Relaxed point defects in Pb4TiO6 (Cc)

Each is one defect in a periodic cell, named by the atoms that it adds and removes. Nearby atoms may have rearranged, and its site needn't be the most stable one. Unless it was free, the lattice is the bulk crystal's, which may come from another functional.

One interstitial H atom (HO36Pb24Ti6, atomic moments summing to 0.5 μB), relaxed in HSE06:
67
Lattice="-10.3523 0 -0.02 -5.1761 10.0223 -0.01 3.6274 0 -12.0912" pbc="T T T"
Pb -1.531 4.302 -12.092
Pb -6.767 7.625 -12.07
O -8.005 2.497 -11.359
O -2.833 5.848 -11.248
O -8.11 9.2 -11.202
O -8.224 6.045 -10.853
O -3.006 2.529 -10.741
O -3.078 9.299 -10.726
Pb 0.499 1.693 -10.351
Pb -4.795 5.027 -10.395
Pb -10.083 8.435 -10.371
O -5.209 0.693 -10.104
O 0.194 4.049 -10.082
O -5.075 7.301 -10.071
Ti -3.889 1.676 -9.361
Ti -8.923 5.138 -9.392
Ti -3.85 8.394 -9.319
O -7.657 4.283 -8.459
Pb -7.021 8.718 -8.446
Pb -1.726 5.504 -8.333
O -2.674 7.536 -8.26
O -2.881 0.709 -8.192
Pb -6.984 2.188 -8.21
O -4.757 2.811 -8.246
O -9.819 6.109 -8.09
O -4.839 9.408 -8.137
Pb 0.053 2.261 -6.664
Pb -4.757 5.693 -6.428
O -7.789 8.274 -6.357
Pb -9.943 8.875 -6.425
O -2.605 5.206 -6.26
Pb -3.303 2.293 -6.141
Pb -8.583 5.617 -6.066
Pb -3.461 9.204 -6.053
O -6.904 2.513 -5.935
H -6.325 3.277 -5.719
O -10.123 4.111 -5.472
O -4.702 7.609 -5.24
O -4.447 0.642 -5.098
O 0.296 0.784 -4.882
O -10.039 7.237 -4.752
O -5.021 4.206 -4.706
Pb -1.52 4.923 -4.354
Pb -6.708 8.364 -4.404
O -12.019 9.247 -4.114
Pb -6.266 1.429 -4.026
O -1.803 2.615 -3.974
O -6.917 6.189 -3.812
Ti -0.44 1.606 -3.382
Ti -10.785 8.161 -3.331
Ti -5.687 5.037 -3.215
Pb -3.449 1.103 -2.261
O -9.663 2.5 -2.324
Pb -8.788 4.572 -2.35
Pb -3.586 7.855 -2.309
O -9.639 9.094 -2.325
O -1.246 0.484 -2.159
O -6.609 3.942 -2.053
O -4.448 5.799 -2.134
O -11.736 7.205 -2.078
Pb -11.744 4.414 -0.421
Pb -6.448 1.025 -0.339
Pb -6.577 7.773 -0.336
O -9.535 4.832 -0.246
O -4.379 8.222 -0.209
Pb -10.223 1.026 -0.118
O -4.253 1.323 -0.131

One interstitial H atom (HO36Pb24Ti6, charge -1), loosely relaxed in HSE06:
67
Lattice="-10.3523 0 -0.02 -5.1761 10.0223 -0.01 3.6274 0 -12.0912" pbc="T T T"
Pb -1.503 4.264 -12.028
Pb -6.701 0.941 -11.911
O -7.973 9.268 -11.394
O -2.882 5.766 -11.195
O -8.048 2.574 -11.141
O -2.788 2.532 -11.01
O -8.22 5.87 -10.733
O -2.96 9.533 -10.655
Pb 0.388 1.658 -10.424
Pb -4.881 5.178 -10.334
Pb -9.835 8.486 -10.328
O -4.979 7.533 -10.236
O -5.008 0.756 -10.12
O 0.035 3.945 -9.965
Ti -3.598 1.75 -9.54
Ti -9.034 5.011 -9.323
Ti -3.761 8.532 -9.339
O -4.229 3.04 -8.51
Pb -1.822 5.456 -8.364
O -2.62 7.548 -8.393
Pb -6.902 8.773 -8.355
O -2.614 0.817 -8.309
O -9.953 6.123 -8.214
O -7.922 4.214 -8.111
Pb -6.719 2.33 -8.047
O -4.741 9.432 -8.048
Pb -9.916 8.789 -6.521
Pb 0.226 2.099 -6.43
H -5.728 3.038 -6.368
O -7.989 1.551 -6.285
Pb -3.409 2.276 -6.309
O -7.69 8.501 -6.277
O -2.47 5.237 -6.211
Pb -4.681 5.575 -6.158
Pb -8.561 5.567 -6.133
Pb -3.343 9.05 -5.958
O -4.736 0.71 -5.444
O -9.901 4.04 -5.332
O -4.697 7.495 -5.008
O 0.231 0.47 -4.749
O -10.162 7.421 -4.73
Pb -6.568 1.727 -4.544
O -4.443 4.361 -4.269
Pb -1.447 4.834 -4.299
Pb -6.695 8.217 -4.31
O -6.942 5.837 -4.122
O -1.611 2.523 -4.037
O -12.095 9.503 -3.954
Ti -0.382 1.445 -3.293
Ti -10.903 8.314 -3.32
Ti -5.646 5.079 -3.129
Pb -3.486 1.091 -2.455
O -9.478 2.306 -2.365
Pb -8.751 4.399 -2.32
Pb -3.659 8.132 -2.226
O -9.69 9.066 -2.19
O -1.339 0.464 -2.075
O -11.871 7.284 -2.143
O -6.523 3.907 -1.994
O -4.946 6.299 -1.977
Pb -6.381 1.059 -0.634
O -4.178 1.486 -0.368
Pb -11.695 4.378 -0.339
Pb -6.477 7.662 -0.311
O -9.494 4.694 -0.197
Pb -10.324 7.696 -0.154
O -4.324 8.259 -0.031
